Relaxed structures: R-3c Ni3C(01-12) on P42/mnm GeO2(100)

3 cells of Ni3C(01-12) on 5 of GeO2(100), with [2-1-10] along [010]; the film is strained by −3.3% and −4.2% in the plane and +3.6% along its normal. The learned potential PET-MAD placed the film on the substrate, for up to three pairs of terminations. DFT then relaxed up to 6 Å on each side of the interface, with the rest of the substrate held and the rest of the film rigid, and the same atoms of each slab alone.

The interface (24 C, 40 Ge, 72 Ni and 80 O atoms), relaxed in r2SCAN+rVV10:
216
Lattice="0 4.3996 0 -14.3764 0 0 0 0 44.8" pbc="T T F"
O -11.502 1.603 6.574
O -8.627 1.603 6.574
O -5.751 1.603 6.574
O -2.876 1.603 6.574
O -0.001 1.603 6.574
Ge -12.939 2.125 7.546
Ge -10.064 2.125 7.546
Ge -7.189 2.125 7.546
Ge -4.314 2.125 7.546
Ge -1.438 2.125 7.546
O -11.501 3.203 8.316
O -8.626 3.203 8.316
O -5.75 3.203 8.316
O -2.875 3.203 8.316
O 0 3.203 8.316
O -12.939 0.923 8.931
O -10.064 0.923 8.931
O -7.188 0.923 8.931
O -4.313 0.923 8.931
O -1.438 0.923 8.931
Ge -11.501 0.002 9.745
Ge -8.626 0.002 9.745
Ge -5.75 0.002 9.745
Ge -2.875 0.002 9.745
Ge 0 0.002 9.745
O -12.938 3.545 10.589
O -10.063 3.545 10.589
O -7.188 3.545 10.589
O -4.312 3.545 10.589
O -1.437 3.545 10.589
O -11.501 1.345 11.096
O -8.626 1.345 11.096
O -5.751 1.345 11.096
O -2.875 1.345 11.096
O 0 1.345 11.096
Ge -12.939 2.2 11.947
Ge -10.063 2.2 11.947
Ge -7.188 2.2 11.947
Ge -4.313 2.2 11.947
Ge -1.438 2.2 11.947
O -11.501 3.055 12.803
O -8.626 3.055 12.803
O -5.75 3.055 12.803
O -2.875 3.055 12.803
O 0 3.055 12.803
O -12.939 0.856 13.291
O -10.063 0.856 13.291
O -7.188 0.856 13.291
O -4.313 0.856 13.291
O -1.438 0.856 13.291
Ge -11.501 0 14.147
Ge -8.626 0 14.147
Ge -5.75 0 14.147
Ge -2.875 0 14.147
Ge 0 0 14.147
O -12.939 3.544 15.003
O -10.063 3.544 15.003
O -7.188 3.544 15.003
O -4.313 3.544 15.003
O -1.438 3.544 15.003
O -11.501 1.344 15.491
O -8.626 1.344 15.491
O -5.75 1.344 15.491
O -2.875 1.344 15.491
O 0 1.344 15.491
Ge -12.939 2.2 16.347
Ge -10.063 2.2 16.347
Ge -7.188 2.2 16.347
Ge -4.313 2.2 16.347
Ge -1.438 2.2 16.347
O -11.501 3.055 17.203
O -8.626 3.055 17.203
O -5.75 3.055 17.203
O -2.875 3.055 17.203
O 0 3.055 17.203
O -12.939 0.856 17.691
O -10.063 0.856 17.691
O -7.188 0.856 17.691
O -4.313 0.856 17.691
O -1.438 0.856 17.691
Ge -11.501 0 18.547
Ge -8.626 0 18.547
Ge -5.75 0 18.547
Ge -2.875 0 18.547
Ge 0 0 18.547
O -12.931 3.531 19.408
O -10.071 3.532 19.405
O -7.182 3.536 19.38
O -4.315 3.537 19.374
O -1.444 3.538 19.382
O -11.502 1.308 19.92
O -8.623 1.334 19.92
O -5.754 1.337 19.904
O -2.876 1.334 19.908
O 0 1.34 19.92
Ge -7.197 2.217 20.737
Ge -4.314 2.217 20.699
Ge -1.429 2.219 20.741
Ge -12.935 2.196 20.781
Ge -10.07 2.202 20.762
O -5.737 3.136 21.534
O -2.9 3.139 21.525
O -8.597 3.178 21.523
O -0.028 3.173 21.541
O -11.498 2.944 21.738
O -7.163 1.025 22.196
O -4.313 1.03 22.161
O -1.466 1.024 22.189
O -13.03 1.075 22.29
O -9.955 1.087 22.274
Ge -2.892 4.38 22.847
Ge -14.357 4.346 22.945
Ge -8.64 4.335 22.935
Ge -5.748 4.377 22.858
Ge -11.449 1.814 23.396
O -4.325 3.783 23.85
O -1.57 3.745 23.861
O -7.081 3.76 23.885
O -13.279 3.645 24.137
O -9.777 3.64 24.055
Ni -11.719 2.993 25.62
Ni -6.866 3.194 25.738
Ni -1.836 3.228 25.73
Ni -4.331 3.932 25.783
Ni -9.379 4.001 25.84
Ni -13.894 3.984 25.869
Ni -4.907 1.811 26.837
Ni -12.002 0.859 26.916
Ni -7.302 0.918 26.873
Ni -2.476 0.941 26.853
Ni -0.057 1.836 26.9
Ni -9.667 1.852 26.897
C -11.298 2.513 27.322
C -8.912 0.277 27.442
C -4.094 0.274 27.393
C -6.515 2.496 27.352
C -1.695 2.505 27.363
C -13.654 0.304 27.491
Ni -12.795 3.187 28.134
Ni -8.022 3.205 28.125
Ni -3.234 3.186 28.085
Ni -5.632 3.953 28.091
Ni -0.836 3.971 28.127
Ni -10.421 3.92 28.17
Ni -13.446 1.048 29.212
Ni -8.652 1.035 29.186
Ni -3.868 1.021 29.162
Ni -11.045 1.73 29.171
Ni -6.256 1.739 29.156
Ni -1.478 1.748 29.167
Ni -14.09 3.177 30.301
Ni -9.288 3.169 30.308
Ni -4.501 3.169 30.279
Ni -11.69 3.979 30.302
Ni -6.893 3.984 30.28
Ni -2.109 3.983 30.277
C -13.261 0.282 30.917
C -8.466 0.286 30.904
C -3.681 0.287 30.892
C -10.867 2.459 30.893
C -6.074 2.465 30.889
C -1.288 2.468 30.895
Ni -10.039 0.972 31.543
Ni -5.247 0.972 31.543
Ni -0.455 0.972 31.543
Ni -12.431 1.778 31.544
Ni -7.639 1.778 31.544
Ni -2.847 1.778 31.544
Ni -10.653 3.213 32.643
Ni -5.861 3.213 32.643
Ni -1.069 3.213 32.643
Ni -13.056 3.94 32.643
Ni -8.264 3.94 32.643
Ni -3.472 3.94 32.643
Ni -11.278 0.969 33.732
Ni -6.486 0.969 33.732
Ni -1.693 0.969 33.732
Ni -13.673 1.782 33.732
Ni -8.881 1.782 33.732
Ni -4.089 1.782 33.732
C -12.846 0.275 34.369
C -8.054 0.275 34.369
C -3.261 0.275 34.369
C -10.45 2.475 34.369
C -5.658 2.475 34.369
C -0.866 2.475 34.369
Ni -12.024 3.163 34.997
Ni -7.231 3.163 34.997
Ni -2.439 3.163 34.997
Ni -9.627 3.987 34.998
Ni -4.835 3.987 34.998
Ni -0.043 3.987 34.998
Ni -12.63 0.999 36.081
Ni -7.838 0.999 36.081
Ni -3.046 0.999 36.081
Ni -10.235 1.751 36.08
Ni -5.443 1.751 36.08
Ni -0.65 1.751 36.08
Ni -13.27 3.187 37.214
Ni -8.478 3.187 37.214
Ni -3.686 3.187 37.214
Ni -10.874 3.959 37.212
Ni -6.082 3.959 37.212
Ni -1.29 3.959 37.212
C -12.407 0.234 37.883
C -7.615 0.234 37.883
C -2.822 0.234 37.883
C -10.009 2.515 37.884
C -5.217 2.515 37.884
C -0.425 2.515 37.884
Ni -14.024 0.937 38.252
Ni -9.232 0.937 38.252
Ni -4.44 0.937 38.252
Ni -11.627 1.81 38.254
Ni -6.834 1.81 38.254
Ni -2.042 1.81 38.254

The strained slab of R-3c Ni3C(01-12) alone (24 C and 72 Ni atoms), relaxed in r2SCAN+rVV10:
96
Lattice="0 4.3996 0 -14.3764 0 0 0 0 25.6" pbc="T T F"
Ni -11.51 3.275 6.581
Ni -6.718 3.274 6.581
Ni -1.928 3.272 6.581
Ni -13.907 3.895 6.581
Ni -9.113 3.894 6.58
Ni -4.323 3.897 6.58
Ni -12.09 0.979 7.564
Ni -7.297 0.978 7.563
Ni -2.505 0.977 7.564
Ni -9.693 1.791 7.563
Ni -4.9 1.794 7.563
Ni -0.109 1.793 7.564
C -13.665 0.278 8.162
C -8.872 0.278 8.161
C -4.081 0.279 8.162
C -11.268 2.492 8.162
C -6.476 2.491 8.162
C -1.685 2.491 8.162
Ni -12.816 3.196 8.878
Ni -8.024 3.195 8.878
Ni -3.232 3.196 8.878
Ni -10.42 3.974 8.878
Ni -5.628 3.974 8.878
Ni -0.836 3.973 8.878
Ni -13.441 1.028 9.931
Ni -8.649 1.027 9.931
Ni -3.857 1.028 9.931
Ni -11.046 1.742 9.931
Ni -6.253 1.743 9.931
Ni -1.462 1.742 9.932
Ni -14.072 3.177 11.049
Ni -9.28 3.177 11.049
Ni -4.488 3.177 11.049
Ni -11.676 3.992 11.048
Ni -6.884 3.992 11.049
Ni -2.092 3.992 11.049
C -13.249 0.294 11.655
C -8.457 0.294 11.655
C -3.665 0.294 11.655
C -10.852 2.477 11.656
C -6.06 2.477 11.656
C -1.268 2.477 11.656
Ni -10.024 0.981 12.297
Ni -5.232 0.981 12.297
Ni -0.44 0.981 12.297
Ni -12.416 1.787 12.298
Ni -7.624 1.787 12.298
Ni -2.832 1.787 12.298
Ni -10.638 3.222 13.398
Ni -5.846 3.222 13.398
Ni -1.053 3.222 13.398
Ni -13.041 3.949 13.397
Ni -8.249 3.949 13.397
Ni -3.457 3.949 13.397
Ni -11.263 0.978 14.486
Ni -6.47 0.978 14.486
Ni -1.678 0.978 14.486
Ni -13.658 1.791 14.486
Ni -8.866 1.791 14.486
Ni -4.074 1.791 14.486
C -12.831 0.284 15.123
C -8.038 0.284 15.123
C -3.246 0.284 15.123
C -10.435 2.484 15.123
C -5.643 2.484 15.123
C -0.85 2.484 15.123
Ni -12.008 3.172 15.751
Ni -7.216 3.172 15.751
Ni -2.424 3.172 15.751
Ni -9.612 3.996 15.752
Ni -4.82 3.996 15.752
Ni -0.028 3.996 15.752
Ni -12.615 1.008 16.835
Ni -7.823 1.008 16.835
Ni -3.031 1.008 16.835
Ni -10.22 1.76 16.834
Ni -5.427 1.76 16.834
Ni -0.635 1.76 16.834
Ni -13.255 3.196 17.968
Ni -8.463 3.196 17.968
Ni -3.67 3.196 17.968
Ni -10.859 3.968 17.967
Ni -6.067 3.968 17.967
Ni -1.275 3.968 17.967
C -12.392 0.243 18.638
C -7.6 0.243 18.638
C -2.807 0.243 18.638
C -9.994 2.524 18.638
C -5.202 2.524 18.638
C -0.41 2.524 18.638
Ni -14.009 0.946 19.006
Ni -9.217 0.946 19.006
Ni -4.425 0.946 19.006
Ni -11.611 1.819 19.008
Ni -6.819 1.819 19.008
Ni -2.027 1.819 19.008

The interface (24 C, 40 Ge, 72 Ni and 80 O atoms), relaxed in r2SCAN+rVV10:
216
Lattice="0 4.3996 0 -14.3764 0 0 0 0 46.08" pbc="T T F"
O -11.502 1.603 7.127
O -8.627 1.603 7.127
O -5.751 1.603 7.127
O -2.876 1.603 7.127
O -0.001 1.603 7.127
Ge -12.939 2.125 8.099
Ge -10.064 2.125 8.099
Ge -7.189 2.125 8.099
Ge -4.314 2.125 8.099
Ge -1.438 2.125 8.099
O -11.501 3.203 8.869
O -8.626 3.203 8.869
O -5.75 3.203 8.869
O -2.875 3.203 8.869
O 0 3.203 8.869
O -12.939 0.923 9.483
O -10.064 0.923 9.483
O -7.188 0.923 9.483
O -4.313 0.923 9.483
O -1.438 0.923 9.483
Ge -11.501 0.002 10.297
Ge -8.626 0.002 10.297
Ge -5.75 0.002 10.297
Ge -2.875 0.002 10.297
Ge 0 0.002 10.297
O -12.938 3.545 11.142
O -10.063 3.545 11.142
O -7.188 3.545 11.142
O -4.312 3.545 11.142
O -1.437 3.545 11.142
O -11.501 1.345 11.649
O -8.626 1.345 11.649
O -5.751 1.345 11.649
O -2.875 1.345 11.649
O 0 1.345 11.649
Ge -12.939 2.2 12.5
Ge -10.063 2.2 12.5
Ge -7.188 2.2 12.5
Ge -4.313 2.2 12.5
Ge -1.438 2.2 12.5
O -11.501 3.055 13.356
O -8.626 3.055 13.356
O -5.75 3.055 13.356
O -2.875 3.055 13.356
O 0 3.055 13.356
O -12.939 0.856 13.844
O -10.063 0.856 13.844
O -7.188 0.856 13.844
O -4.313 0.856 13.844
O -1.438 0.856 13.844
Ge -11.501 0 14.7
Ge -8.626 0 14.7
Ge -5.75 0 14.7
Ge -2.875 0 14.7
Ge 0 0 14.7
O -12.939 3.544 15.556
O -10.063 3.544 15.556
O -7.188 3.544 15.556
O -4.313 3.544 15.556
O -1.438 3.544 15.556
O -11.501 1.344 16.044
O -8.626 1.344 16.044
O -5.75 1.344 16.044
O -2.875 1.344 16.044
O 0 1.344 16.044
Ge -12.939 2.2 16.9
Ge -10.063 2.2 16.9
Ge -7.188 2.2 16.9
Ge -4.313 2.2 16.9
Ge -1.438 2.2 16.9
O -11.501 3.055 17.755
O -8.626 3.055 17.755
O -5.75 3.055 17.755
O -2.875 3.055 17.755
O 0 3.055 17.755
O -12.939 0.856 18.244
O -10.063 0.856 18.244
O -7.188 0.856 18.244
O -4.313 0.856 18.244
O -1.438 0.856 18.244
Ge -11.501 0 19.099
Ge -8.626 0 19.099
Ge -5.75 0 19.099
Ge -2.875 0 19.099
Ge 0 0 19.099
O -10.046 3.539 19.924
O -7.188 3.546 19.931
O -4.329 3.539 19.924
O -12.941 3.538 19.972
O -1.435 3.539 19.973
O -8.609 1.339 20.435
O -5.766 1.34 20.433
O -11.507 1.335 20.454
O -2.866 1.336 20.452
O 0 1.329 20.536
Ge -10.075 2.197 21.229
Ge -7.186 2.225 21.241
Ge -4.299 2.196 21.23
Ge -12.961 2.195 21.414
Ge -1.415 2.191 21.417
O -11.426 3.13 22.075
O -8.61 3.12 22.069
O -5.762 3.117 22.074
O -2.946 3.124 22.081
O -0.002 3.078 22.301
O -4.376 0.995 22.647
O -9.992 1.001 22.656
O -7.187 1.034 22.709
O -12.807 0.978 22.822
O -1.565 0.968 22.833
Ge -2.946 4.347 23.427
Ge -11.422 4.363 23.41
Ge -8.582 4.366 23.375
Ge -5.785 4.374 23.37
Ge -0.011 4.303 23.993
O -7.182 3.733 24.366
O -12.491 3.501 24.512
O -1.874 3.465 24.521
O -9.908 3.928 24.472
O -4.463 3.959 24.483
Ni -12.06 3.492 26.403
Ni -7.211 3.49 26.406
Ni -2.346 3.47 26.425
Ni -9.659 4.287 26.441
Ni -14.36 0.041 26.496
Ni -4.775 4.306 26.456
C -11.247 0.613 27.001
C -6.381 0.612 26.961
C -1.608 0.625 27.011
C -13.639 2.844 27.03
C -8.793 2.788 26.984
C -3.955 2.792 27.009
Ni -7.937 1.315 27.573
Ni -3.136 1.325 27.642
Ni -10.34 2.065 27.602
Ni -5.527 2.083 27.584
Ni -12.731 1.396 27.677
Ni -0.754 2.094 27.686
Ni -13.359 3.598 28.747
Ni -8.571 3.56 28.702
Ni -3.774 3.566 28.723
Ni -10.968 4.248 28.709
Ni -6.17 4.254 28.698
Ni -1.394 4.257 28.746
Ni -9.204 1.309 29.812
Ni -4.423 1.314 29.828
Ni -11.598 2.116 29.841
Ni -6.813 2.107 29.805
Ni -14.004 1.321 29.857
Ni -2.026 2.113 29.851
C -10.765 0.606 30.445
C -5.989 0.603 30.437
C -8.374 2.815 30.437
C -1.196 0.605 30.466
C -13.166 2.825 30.463
C -3.596 2.82 30.455
Ni -9.94 3.504 31.085
Ni -5.166 3.505 31.088
Ni -0.363 3.506 31.097
Ni -12.333 4.324 31.092
Ni -7.553 4.317 31.084
Ni -2.769 4.321 31.095
Ni -10.577 1.348 32.186
Ni -5.785 1.348 32.186
Ni -0.993 1.348 32.186
Ni -12.981 2.075 32.186
Ni -8.189 2.075 32.186
Ni -3.397 2.075 32.186
Ni -11.206 3.508 33.287
Ni -6.414 3.508 33.287
Ni -1.622 3.508 33.287
Ni -13.598 4.317 33.289
Ni -8.806 4.317 33.289
Ni -4.014 4.317 33.289
C -10.376 0.612 33.923
C -5.584 0.612 33.923
C -0.792 0.612 33.923
C -12.772 2.811 33.922
C -7.979 2.811 33.922
C -3.187 2.811 33.922
Ni -11.95 1.3 34.54
Ni -7.158 1.3 34.54
Ni -2.366 1.3 34.54
Ni -14.346 2.124 34.539
Ni -9.554 2.124 34.539
Ni -4.762 2.124 34.539
Ni -12.565 3.541 35.647
Ni -7.773 3.541 35.647
Ni -2.981 3.541 35.647
Ni -10.169 4.282 35.645
Ni -5.377 4.282 35.645
Ni -0.585 4.282 35.645
Ni -13.189 1.297 36.707
Ni -8.396 1.297 36.707
Ni -3.604 1.297 36.707
Ni -10.792 2.126 36.708
Ni -6 2.126 36.708
Ni -1.208 2.126 36.708
C -9.966 0.618 37.406
C -5.173 0.618 37.406
C -0.381 0.618 37.406
C -12.361 2.803 37.408
C -7.569 2.803 37.408
C -2.777 2.803 37.408
Ni -13.933 3.501 38.028
Ni -9.14 3.501 38.028
Ni -4.348 3.501 38.028
Ni -11.536 4.32 38.028
Ni -6.744 4.32 38.028
Ni -1.952 4.32 38.028
Ni -9.697 1.393 38.995
Ni -4.905 1.393 38.995
Ni -0.113 1.393 38.995
Ni -12.094 2.027 38.996
Ni -7.301 2.027 38.996
Ni -2.509 2.027 38.996

The strained slab of R-3c Ni3C(01-12) alone (24 C and 72 Ni atoms), relaxed in r2SCAN+rVV10:
96
Lattice="0 4.3996 0 -14.3764 0 0 0 0 25.6" pbc="T T F"
Ni -11.975 3.479 6.588
Ni -7.183 3.478 6.588
Ni -2.391 3.478 6.588
Ni -14.371 4.362 6.588
Ni -9.579 4.362 6.588
Ni -4.787 4.362 6.588
C -11.206 0.655 6.937
C -6.414 0.655 6.937
C -1.622 0.655 6.937
C -13.602 2.785 6.937
C -8.81 2.785 6.937
C -4.018 2.785 6.936
Ni -12.731 1.34 7.607
Ni -7.939 1.34 7.608
Ni -3.146 1.34 7.607
Ni -10.335 2.101 7.607
Ni -5.543 2.101 7.607
Ni -0.75 2.101 7.607
Ni -8.581 3.55 8.755
Ni -3.789 3.55 8.755
Ni -13.373 3.55 8.755
Ni -10.977 4.29 8.755
Ni -6.185 4.29 8.755
Ni -1.393 4.29 8.755
Ni -13.986 1.315 9.832
Ni -9.194 1.315 9.832
Ni -4.402 1.314 9.832
Ni -11.59 2.126 9.832
Ni -6.797 2.126 9.832
Ni -2.005 2.126 9.832
C -10.765 0.616 10.465
C -5.972 0.616 10.465
C -1.18 0.616 10.465
C -13.16 2.824 10.465
C -8.368 2.824 10.465
C -3.576 2.824 10.465
Ni -9.932 3.517 11.115
Ni -5.139 3.517 11.115
Ni -0.348 3.517 11.115
Ni -12.328 4.323 11.115
Ni -7.535 4.323 11.115
Ni -2.743 4.323 11.115
Ni -10.556 1.355 12.2
Ni -5.764 1.355 12.2
Ni -0.972 1.355 12.2
Ni -12.96 2.083 12.199
Ni -8.167 2.083 12.199
Ni -3.375 2.083 12.199
Ni -11.184 3.516 13.301
Ni -6.392 3.516 13.301
Ni -1.6 3.516 13.301
Ni -13.577 4.325 13.302
Ni -8.784 4.325 13.302
Ni -3.992 4.325 13.302
C -10.355 0.619 13.937
C -5.562 0.619 13.937
C -0.77 0.619 13.937
C -12.75 2.819 13.936
C -7.958 2.819 13.936
C -3.166 2.819 13.936
Ni -11.928 1.307 14.553
Ni -7.136 1.307 14.553
Ni -2.344 1.307 14.553
Ni -14.324 2.132 14.553
Ni -9.532 2.132 14.553
Ni -4.74 2.132 14.553
Ni -12.544 3.548 15.661
Ni -7.751 3.548 15.661
Ni -2.959 3.548 15.661
Ni -10.148 4.29 15.659
Ni -5.355 4.29 15.659
Ni -0.563 4.29 15.659
Ni -13.167 1.305 16.721
Ni -8.375 1.305 16.721
Ni -3.583 1.305 16.721
Ni -10.77 2.134 16.721
Ni -5.978 2.134 16.721
Ni -1.186 2.134 16.721
C -9.944 0.625 17.42
C -5.152 0.625 17.42
C -0.36 0.625 17.42
C -12.34 2.811 17.421
C -7.548 2.811 17.421
C -2.756 2.811 17.421
Ni -13.911 3.509 18.042
Ni -9.119 3.509 18.042
Ni -4.327 3.509 18.042
Ni -11.515 4.327 18.042
Ni -6.723 4.327 18.042
Ni -1.931 4.327 18.042
Ni -9.675 1.401 19.009
Ni -4.883 1.401 19.009
Ni -0.091 1.401 19.009
Ni -12.072 2.035 19.009
Ni -7.28 2.035 19.009
Ni -2.488 2.035 19.009
